Relaxed structures from a DFT study of the D023 Al3Zr(114) / 7 atomic planes of N-terminated rock-salt TiN(111) / D023 Al3Zr(114) junction

They can include metastable forms and reference structures, such as a clean host or a free molecule. Learned potentials proposed many of the starting structures, and made any amorphous part.

The stack (60 Al, 32 N, 24 Ti and 20 Zr atoms), relaxed in r2SCAN under constraints:
136
Lattice="5.7678 0 0 -2.8839 10.3256 0 0 0 43" pbc="T T F"
Zr 0 2.529 6.5
Al 2.884 2.428 6.566
Al 1.442 5.017 6.56
Al 4.326 5.017 6.56
Zr 2.884 7.504 6.62
Al 0 7.605 6.554
Al -1.441 10.179 6.56
Al 1.441 10.179 6.56
Al 1.441 1.414 8.916
Al 4.327 1.414 8.916
Al 0 3.988 8.923
Zr 2.884 4.089 8.856
Al -1.442 6.577 8.916
Al 1.442 6.577 8.916
Al 2.884 9.165 8.91
Zr 0 9.064 8.976
Al 2.884 0.429 11.243
Zr -0.001 5.68 11.199
Al 1.446 2.999 11.25
Al 4.322 3.001 11.252
Al 2.884 5.543 11.292
Al -1.439 8.158 11.276
Al 1.44 8.157 11.275
Zr 0 0.299 11.373
Al 0 1.99 13.604
Al 1.46 4.563 13.607
Al 4.308 4.563 13.606
Zr 2.884 7.258 13.594
Zr 2.884 1.894 13.711
Al 0 7.073 13.652
Al -1.445 9.747 13.662
Al 1.444 9.747 13.662
Zr -0.001 8.763 15.836
Zr 0 3.56 15.895
Al -1.497 6.208 16.038
Al 1.496 6.208 16.038
Al 1.487 1.031 16.127
Al 4.279 1.031 16.127
Al 2.883 3.557 16.105
Al 2.883 8.756 16.098
N -0.001 0.175 17.138
N 2.883 5.295 17.145
N -0.001 5.417 17.138
N 2.883 0.218 17.274
N 1.486 2.716 17.289
N 4.281 2.717 17.289
N -1.496 7.888 17.252
N 1.494 7.888 17.252
Ti 0 1.901 18.548
Ti 1.43 4.467 18.504
Ti 4.338 4.468 18.505
Ti 0 7.027 18.49
Ti -1.431 9.612 18.522
Ti 1.43 9.612 18.52
Ti 2.884 1.902 18.574
Ti 2.884 7.077 18.557
N -0.001 3.6 19.724
N -1.442 6.182 19.74
N 1.44 6.182 19.74
N -0.001 8.76 19.726
N 1.436 1.006 19.759
N 4.331 1.006 19.759
N 2.883 3.622 19.753
N 2.883 8.767 19.756
Ti -0.001 0.147 20.989
Ti 2.883 0.153 21.003
Ti 1.441 2.732 20.982
Ti 4.325 2.732 20.982
Ti -0.001 5.312 20.961
Ti 2.883 5.317 20.974
Ti -1.431 7.894 20.982
Ti 1.429 7.896 20.981
N -0.001 1.842 22.21
N 2.883 1.864 22.239
N 1.446 4.458 22.204
N 4.319 4.459 22.204
N -0.001 7.03 22.237
N 2.883 7.023 22.207
N -1.442 9.608 22.223
N 1.44 9.608 22.223
Ti -0.002 3.562 23.389
Ti 2.882 3.563 23.415
Ti -1.432 6.177 23.443
Ti 1.429 6.178 23.441
Ti 2.882 8.713 23.406
Ti 1.452 0.997 23.459
Ti 4.313 0.996 23.458
Ti -0.002 8.762 23.473
N 1.397 2.748 24.674
N 4.369 2.747 24.674
N 0 5.246 24.689
N -1.496 7.902 24.711
N 1.494 7.902 24.711
N 2.883 0.047 24.825
N -0.001 0.169 24.818
N 2.883 5.29 24.825
Al 1.395 4.434 25.836
Al 4.371 4.433 25.836
Al -0.001 1.907 25.859
Al 2.883 7.034 25.865
Al -1.497 9.582 25.925
Al 1.495 9.582 25.925
Zr 2.883 1.904 26.068
Zr -0.001 7.027 26.127
Zr -0.002 3.569 28.253
Al -1.446 6.043 28.301
Al 1.443 6.042 28.301
Al -0.001 8.717 28.311
Al 1.422 0.901 28.356
Al 4.342 0.901 28.357
Al 2.882 3.474 28.359
Zr 2.883 8.531 28.369
Zr 2.882 5.164 30.591
Al 1.437 2.464 30.713
Al 4.328 2.462 30.711
Al -0.001 5.034 30.72
Al -1.441 7.632 30.688
Al 1.438 7.631 30.688
Al 2.883 10.246 30.671
Zr -0.001 10.11 30.764
Al 2.882 1.474 33.041
Al 1.441 4.048 33.047
Al 4.324 4.048 33.047
Zr -0.002 6.724 32.987
Al -1.444 9.211 33.047
Al 1.44 9.211 33.047
Zr -0.002 1.373 33.107
Al 2.882 6.623 33.053
Zr 2.882 8.284 35.343
Al 1.44 0.446 35.403
Al 4.324 0.446 35.403
Al -0.002 3.034 35.397
Al -1.443 5.608 35.403
Al 1.44 5.608 35.403
Al -0.002 8.183 35.41
Zr 2.882 2.933 35.463

The stack (60 Al, 32 N, 24 Ti and 20 Zr atoms), relaxed in r2SCAN under constraints:
136
Lattice="5.7678 0 0 -2.8839 10.3256 0 0 0 43" pbc="T T F"
Zr 0 2.529 6.5
Al 2.884 2.428 6.566
Al 1.442 5.017 6.56
Al 4.326 5.017 6.56
Zr 2.884 7.504 6.62
Al 0 7.605 6.554
Al -1.441 10.179 6.56
Al 1.441 10.179 6.56
Al 1.441 1.414 8.916
Al 4.327 1.414 8.916
Al 0 3.988 8.923
Zr 2.884 4.089 8.856
Al -1.442 6.577 8.916
Al 1.442 6.577 8.916
Al 2.884 9.165 8.91
Zr 0 9.064 8.976
Al 1.454 2.995 11.25
Zr -0.001 5.672 11.196
Zr 0 0.305 11.338
Al 2.884 0.432 11.263
Al 4.313 2.997 11.252
Al 2.884 5.563 11.3
Al -1.445 8.152 11.292
Al 1.445 8.151 11.291
Al 0 2.004 13.539
Al 1.448 4.577 13.599
Al 4.319 4.577 13.597
Al 0 7.08 13.612
Al -1.457 9.761 13.62
Al 1.457 9.76 13.621
Zr 2.884 7.251 13.674
Zr 2.884 1.902 13.793
Zr -0.002 8.775 15.809
Zr -0.002 3.515 15.887
Al -1.469 6.202 16.102
Al 1.467 6.201 16.102
Al 1.504 1.026 16.202
Al 4.262 1.025 16.202
Al 2.883 3.542 16.152
Al 2.883 8.697 16.18
N 1.51 4.488 17.225
N 4.255 4.488 17.225
N -0.001 6.94 17.227
N -0.001 1.757 17.255
N 2.882 7.026 17.304
N -1.501 9.645 17.265
N 1.498 9.644 17.264
N 2.883 1.842 17.374
Ti -0.002 5.299 18.541
Ti 2.882 0.098 18.598
Ti -0.002 0.153 18.596
Ti 1.423 2.742 18.569
Ti 4.34 2.742 18.568
Ti 2.882 5.274 18.578
Ti -1.425 7.891 18.551
Ti 1.422 7.89 18.552
N 1.446 1.014 19.804
N 4.319 1.015 19.805
N -0.001 3.589 19.775
N 2.883 3.587 19.806
N -1.441 6.168 19.779
N 1.439 6.168 19.779
N -0.001 8.747 19.779
N 2.883 8.736 19.785
Ti -0.001 1.883 21.049
Ti 2.883 1.872 21.027
Ti 1.423 4.455 21.031
Ti 4.342 4.453 21.03
Ti 2.883 7.026 21.028
Ti -0.002 7.053 20.996
Ti -1.446 9.61 21.029
Ti 1.444 9.61 21.028
N -0.001 0.165 22.276
N 2.883 0.181 22.255
N 1.443 2.743 22.267
N 4.322 2.743 22.267
N -0.001 5.323 22.277
N 2.883 5.327 22.253
N -1.45 7.89 22.251
N 1.448 7.89 22.251
Ti 2.884 3.639 23.446
Ti 0 8.788 23.43
Ti 1.427 1.031 23.504
Ti 4.34 1.031 23.502
Ti 0 3.582 23.522
Ti -1.428 6.175 23.483
Ti 1.426 6.175 23.484
Ti 2.884 8.792 23.46
N -0.002 7.104 24.737
N -1.399 9.604 24.717
N 1.397 9.604 24.717
N 1.493 4.451 24.753
N 4.272 4.451 24.753
N 2.883 1.858 24.864
N -0.001 1.977 24.878
N 2.883 7.061 24.871
Al 2.883 0.118 25.903
Al 2.883 5.318 25.908
Al -1.397 7.916 25.881
Al 1.395 7.916 25.881
Al 1.498 2.77 25.97
Al 4.268 2.77 25.97
Zr -0.001 0.122 26.114
Zr -0.001 5.322 26.174
Al -1.445 6.308 28.347
Al 1.443 6.308 28.347
Zr 0 8.78 28.296
Al 1.461 1.123 28.403
Al 4.306 1.122 28.404
Al -0.001 3.634 28.357
Zr 2.883 3.819 28.413
Al 2.884 8.878 28.406
Zr 2.884 7.187 30.636
Al 2.883 2.105 30.717
Al 1.44 4.72 30.734
Al 4.328 4.72 30.734
Zr -0.001 2.243 30.811
Al 0 7.318 30.766
Al -1.438 9.888 30.759
Al 1.438 9.889 30.757
Zr 0 5.629 33.033
Al 0 0.552 33.087
Al 1.442 3.141 33.093
Al 4.326 3.141 33.093
Al 2.884 5.73 33.1
Al -1.443 8.304 33.093
Al 1.443 8.304 33.093
Zr 2.884 0.653 33.154
Al 1.442 1.581 35.45
Al 4.326 1.581 35.45
Zr 2.884 4.069 35.39
Al -1.441 6.744 35.45
Al 1.441 6.744 35.45
Al 0 9.318 35.443
Al 0 4.17 35.456
Zr 2.884 9.419 35.51

The stack (60 Al, 32 N, 24 Ti and 20 Zr atoms), relaxed in r2SCAN under constraints:
136
Lattice="5.7678 0 0 -2.8839 10.3256 0 0 0 43" pbc="T T F"
Zr 0 2.529 6.5
Al 2.884 2.428 6.566
Al 1.442 5.017 6.56
Al 4.326 5.017 6.56
Zr 2.884 7.504 6.62
Al 0 7.605 6.554
Al -1.441 10.179 6.56
Al 1.441 10.179 6.56
Al 1.441 1.414 8.916
Al 4.327 1.414 8.916
Al 0 3.988 8.923
Zr 2.884 4.089 8.856
Al -1.442 6.577 8.916
Al 1.442 6.577 8.916
Al 2.884 9.165 8.91
Zr 0 9.064 8.976
Al 2.884 0.433 11.243
Al 1.446 3.003 11.25
Zr -0.001 5.684 11.198
Al 4.322 3.005 11.252
Al 2.884 5.546 11.292
Al -1.439 8.162 11.275
Al 1.44 8.161 11.275
Zr 0.001 0.303 11.373
Al 0.001 1.999 13.603
Al 1.462 4.569 13.605
Al 4.308 4.569 13.604
Zr 2.884 7.265 13.595
Zr 2.885 1.9 13.711
Al 0 7.081 13.65
Al -1.444 9.755 13.66
Al 1.445 9.754 13.661
Zr 0 8.773 15.833
Zr 0.001 3.573 15.893
Al -1.498 6.22 16.037
Al 1.499 6.22 16.036
Al 1.488 1.041 16.126
Al 4.28 1.041 16.126
Al 2.885 3.568 16.104
Al 2.884 8.768 16.098
N 0 0.186 17.135
N 2.884 5.308 17.142
N 0 5.427 17.129
N 2.884 0.23 17.269
N 1.487 2.728 17.289
N 4.282 2.729 17.289
N -1.494 7.901 17.253
N 1.495 7.901 17.254
Ti 0.001 1.917 18.547
Ti 1.428 4.482 18.503
Ti 4.342 4.482 18.504
Ti 0.001 7.033 18.484
Ti -1.426 9.626 18.523
Ti 1.428 9.626 18.522
Ti 2.886 1.913 18.576
Ti 2.885 7.09 18.56
N 0.001 3.617 19.73
N -1.444 6.194 19.739
N 1.445 6.194 19.739
N 0 8.774 19.729
N 1.436 1.016 19.755
N 4.333 1.015 19.755
N 2.884 3.632 19.751
N 2.885 8.778 19.753
Ti 0 0.153 20.977
Ti 2.884 0.18 21.01
Ti 1.44 2.736 20.977
Ti 4.329 2.736 20.977
Ti 0 5.335 20.957
Ti 2.884 5.324 20.978
Ti -1.424 7.905 20.975
Ti 1.425 7.907 20.975
N 0.001 1.863 22.22
N 2.884 1.875 22.227
N 1.448 4.467 22.201
N 4.321 4.468 22.201
N 0 7.042 22.231
N 2.884 7.04 22.199
N -1.439 9.621 22.226
N 1.44 9.62 22.226
Ti 0 3.606 23.409
Ti 2.884 3.552 23.407
Ti -1.426 6.195 23.438
Ti 1.425 6.196 23.436
Ti 2.884 8.728 23.427
Ti 1.46 1.019 23.454
Ti 4.308 1.018 23.453
Ti 0 8.753 23.464
N 2.884 5.297 24.633
N 0 0.155 24.7
N 1.385 2.773 24.741
N 4.384 2.773 24.742
N 0.001 5.21 24.749
N 2.885 0.069 24.777
N -1.511 7.943 24.781
N 1.512 7.942 24.781
Al 0.001 1.825 25.826
Al 1.507 4.48 25.803
Al 4.263 4.479 25.802
Al 2.884 6.996 25.854
Al -1.468 9.655 25.902
Al 1.469 9.655 25.903
Zr 0 6.967 26.119
Zr 2.884 1.903 26.196
Zr 2.886 5.358 28.211
Zr 0.002 0.383 28.33
Al 2.886 0.21 28.389
Al 1.429 2.892 28.384
Al 4.342 2.891 28.383
Al -1.447 8.034 28.407
Al 1.45 8.034 28.406
Al 0.002 5.461 28.464
Al 1.442 1.289 30.71
Al 4.331 1.288 30.711
Zr 0.003 3.768 30.664
Al 2.886 3.895 30.74
Al 2.886 9.025 30.702
Al -1.453 6.459 30.751
Al 1.457 6.458 30.753
Zr 0.002 9.135 30.806
Zr 2.886 2.206 33.025
Al 0.002 2.307 33.091
Al 1.444 4.881 33.085
Al 4.329 4.881 33.085
Al 0.002 7.456 33.079
Zr 2.886 7.557 33.145
Al -1.44 10.044 33.085
Al 1.444 10.044 33.085
Zr 0.002 0.646 35.381
Al 2.886 0.747 35.448
Al 1.445 3.321 35.441
Al 4.328 3.321 35.441
Al 2.886 5.896 35.435
Al -1.44 8.484 35.441
Al 1.444 8.484 35.441
Zr 0.002 5.997 35.501

The stack (60 Al, 32 N, 24 Ti and 20 Zr atoms), relaxed in r2SCAN under constraints:
136
Lattice="5.7678 0 0 -2.8839 10.3256 0 0 0 43" pbc="T T F"
Zr 0 2.529 6.5
Al 2.884 2.428 6.566
Al 1.442 5.017 6.56
Al 4.326 5.017 6.56
Zr 2.884 7.504 6.62
Al 0 7.605 6.554
Al -1.441 10.179 6.56
Al 1.441 10.179 6.56
Al 1.441 1.414 8.916
Al 4.327 1.414 8.916
Al 0 3.988 8.923
Zr 2.884 4.089 8.856
Al -1.442 6.577 8.916
Al 1.442 6.577 8.916
Al 2.884 9.165 8.91
Zr 0 9.064 8.976
Al 2.884 0.384 11.201
Al 1.432 2.99 11.216
Al 4.336 2.991 11.217
Al 2.884 5.533 11.283
Zr -0.001 5.691 11.294
Al -1.441 8.178 11.298
Al 1.442 8.178 11.298
Zr 0 0.331 11.369
Zr 2.886 1.914 13.497
Al 1.525 4.462 13.573
Al 4.245 4.463 13.572
Zr 2.883 7.132 13.592
Al 0.002 2.017 13.693
Al 0 7.49 13.65
Al -1.487 9.777 13.699
Al 1.487 9.776 13.699
Zr 0 5.586 15.717
Zr 2.882 0.34 15.955
Al 1.492 2.929 15.992
Al 4.278 2.929 15.992
Al 2.884 5.523 16.034
Al -1.517 8.057 16.043
Al 1.517 8.055 16.044
Al -0.001 0.279 16.101
N 0.001 3.676 17.041
N 2.885 3.792 17.102
N 0.003 8.798 17.124
N 1.381 1.21 17.22
N 4.387 1.206 17.223
N -1.489 6.363 17.199
N 1.491 6.36 17.204
N 2.883 8.926 17.19
Ti 1.422 4.626 18.438
Ti 4.347 4.628 18.436
Ti 0.001 2.036 18.492
Ti 2.883 2.028 18.499
Ti -0.003 7.22 18.458
Ti 2.886 7.162 18.522
Ti -1.422 9.783 18.494
Ti 1.425 9.777 18.502
N 0 0.322 19.708
N 2.886 0.326 19.701
N 1.447 2.914 19.689
N 4.325 2.915 19.695
N 0.002 5.481 19.666
N 2.885 5.466 19.687
N -1.441 8.056 19.708
N 1.444 8.067 19.702
Ti 1.449 1.194 20.943
Ti 4.32 1.183 20.948
Ti 0.01 3.767 20.931
Ti 2.88 3.783 20.911
Ti -1.43 6.328 20.938
Ti 1.434 6.345 20.921
Ti -0.005 8.937 20.935
Ti 2.895 8.939 20.933
N 0.002 2.054 22.177
N 2.886 2.063 22.172
N 1.444 4.627 22.184
N 4.329 4.636 22.16
N -0.002 7.211 22.158
N 2.89 7.207 22.153
N -1.441 9.807 22.187
N 1.447 9.819 22.164
Ti 1.444 8.105 23.342
Ti 0.019 0.343 23.409
Ti 2.871 0.336 23.414
Ti 1.449 2.903 23.424
Ti 4.328 2.955 23.353
Ti 0.015 5.494 23.389
Ti 2.876 5.491 23.39
Ti -1.436 8.095 23.371
N 1.445 6.418 24.643
N 0.048 8.915 24.63
N 2.844 8.918 24.624
N -0.049 3.764 24.657
N 2.94 3.761 24.662
N 4.331 1.172 24.769
N 1.445 1.292 24.78
N -1.439 6.375 24.779
Al 4.33 4.632 25.814
Al 0.05 7.229 25.79
Al 2.842 7.231 25.789
Al 1.447 9.759 25.812
Al -0.051 2.086 25.875
Al 2.943 2.083 25.875
Zr -1.436 9.76 26.021
Zr 1.445 4.637 26.08
Zr 1.448 8.093 28.204
Al -0.012 0.437 28.311
Al 2.907 0.438 28.308
Al 1.447 2.949 28.263
Zr 4.331 3.132 28.32
Al 0.003 5.623 28.253
Al 2.891 5.622 28.252
Al -1.436 8.194 28.314
Zr -1.436 6.499 30.542
Al 4.331 1.418 30.623
Al 0.008 4.032 30.639
Al 2.887 4.031 30.64
Zr 1.447 1.556 30.716
Al 1.447 6.628 30.671
Al 0.01 9.199 30.665
Al 2.885 9.201 30.663
Zr 1.448 4.938 32.939
Al 0.006 2.45 32.999
Al 2.89 2.45 32.999
Al 4.331 5.039 33.005
Al 0.005 7.613 32.999
Al 2.89 7.613 32.999
Al -1.436 10.187 32.992
Zr 1.448 10.288 33.059
Zr 4.331 3.378 35.295
Al 1.448 8.627 35.349
Al 0.006 0.89 35.355
Al 2.89 0.89 35.355
Al 1.448 3.479 35.361
Al 0.006 6.053 35.355
Al 2.889 6.053 35.355
Zr -1.436 8.728 35.415

One of the parted halves (30 Al, 32 N, 24 Ti and 10 Zr atoms), relaxed in r2SCAN with the first 16 atoms held:
96
Lattice="5.7678 0 0 -2.8839 10.3256 0 0 0 43" pbc="T T F"
Zr 0 2.529 6.5
Al 2.884 2.428 6.566
Al 1.442 5.017 6.56
Al 4.326 5.017 6.56
Zr 2.884 7.504 6.62
Al 0 7.605 6.554
Al -1.441 10.179 6.56
Al 1.441 10.179 6.56
Al 1.441 1.414 8.916
Al 4.327 1.414 8.916
Al 0 3.988 8.923
Zr 2.884 4.089 8.856
Al -1.442 6.577 8.916
Al 1.442 6.577 8.916
Al 2.884 9.165 8.91
Zr 0 9.064 8.976
Al 2.882 0.432 11.245
Zr -0.002 5.683 11.198
Al 1.445 3.003 11.251
Al 4.32 3.005 11.252
Al 2.882 5.547 11.295
Al -1.442 8.16 11.275
Al 1.439 8.159 11.275
Zr -0.001 0.301 11.375
Al -0.003 2.003 13.604
Al 1.458 4.567 13.609
Al 4.303 4.566 13.607
Zr 2.88 7.264 13.599
Zr 2.881 1.898 13.714
Al -0.003 7.077 13.655
Al -1.447 9.753 13.664
Al 1.44 9.752 13.665
Zr -0.006 8.768 15.837
Zr -0.006 3.572 15.899
Al -1.505 6.218 16.049
Al 1.493 6.218 16.048
Al 1.484 1.039 16.132
Al 4.272 1.039 16.133
Al 2.879 3.565 16.112
Al 2.878 8.765 16.106
N -0.006 0.184 17.134
N -0.006 5.424 17.135
N 2.878 5.303 17.15
N 2.878 0.224 17.272
N 1.479 2.728 17.288
N 4.277 2.727 17.289
N -1.499 7.899 17.256
N 1.487 7.899 17.257
Ti 1.422 4.475 18.524
Ti 4.332 4.475 18.523
Ti -0.007 7.04 18.504
Ti -1.441 9.625 18.534
Ti 1.427 9.625 18.535
Ti -0.007 1.908 18.553
Ti 2.877 1.914 18.584
Ti 2.877 7.083 18.565
N -0.007 3.613 19.743
N 1.435 6.194 19.75
N -0.006 8.768 19.736
N 1.435 1.023 19.766
N 4.319 1.023 19.766
N 2.877 3.622 19.76
N -1.449 6.194 19.75
N 2.877 8.774 19.759
Ti -0.007 0.155 20.988
Ti 2.877 0.176 21.016
Ti 1.427 2.756 21.008
Ti 4.328 2.755 21.007
Ti -0.007 5.329 20.986
Ti 2.877 5.324 20.987
Ti -1.446 7.913 20.998
Ti 1.433 7.913 21
N -0.007 1.88 22.146
N 1.436 4.464 22.141
N 4.317 4.465 22.141
N -0.007 7.041 22.14
N 2.877 7.043 22.14
N -1.446 9.623 22.143
N 1.432 9.623 22.143
N 2.876 1.88 22.153
Ti 1.435 1.073 23.688
Ti 4.318 1.073 23.688
Ti -0.007 3.655 23.686
Ti 2.876 3.653 23.685
Ti -1.45 6.234 23.677
Ti 1.435 6.234 23.677
Ti -0.008 8.816 23.686
Ti 2.877 8.814 23.682
N -0.007 0.181 24.48
N 2.876 0.183 24.485
N 1.434 2.767 24.484
N 4.319 2.767 24.484
N -0.008 5.349 24.478
N 2.876 5.348 24.478
N -1.45 7.926 24.479
N 1.435 7.926 24.479

One of the parted halves (30 Al and 10 Zr atoms), relaxed in r2SCAN with the first 16 atoms held:
40
Lattice="5.7678 0 0 -2.8839 10.3256 0 0 0 43" pbc="T T F"
Al 2.882 1.474 33.041
Al 1.441 4.048 33.047
Al 4.324 4.048 33.047
Zr -0.002 6.724 32.987
Al -1.444 9.211 33.047
Al 1.44 9.211 33.047
Zr -0.002 1.373 33.107
Al 2.882 6.623 33.053
Zr 2.882 8.284 35.343
Al 1.44 0.446 35.403
Al 4.324 0.446 35.403
Al -0.002 3.034 35.397
Al -1.443 5.608 35.403
Al 1.44 5.608 35.403
Al -0.002 8.183 35.41
Zr 2.882 2.933 35.463
Al 1.462 4.485 25.749
Al 4.303 4.486 25.749
Al 2.883 7.006 25.815
Al -0.001 1.732 25.907
Zr 2.882 1.984 25.986
Zr -0.001 6.996 26.098
Al -1.404 9.646 26.099
Al 1.4 9.647 26.101
Zr -0.002 3.564 28.246
Al 2.881 3.517 28.29
Al -1.461 6.04 28.265
Al 1.456 6.04 28.266
Al 1.454 0.938 28.357
Al 4.309 0.938 28.358
Zr 2.882 8.557 28.419
Al -0.002 8.654 28.36
Zr 2.882 5.161 30.589
Al 1.437 2.483 30.692
Al 4.326 2.482 30.691
Al -0.002 5.03 30.704
Al -1.444 7.631 30.689
Al 1.441 7.631 30.689
Al 2.883 10.26 30.67
Zr -0.001 10.114 30.779
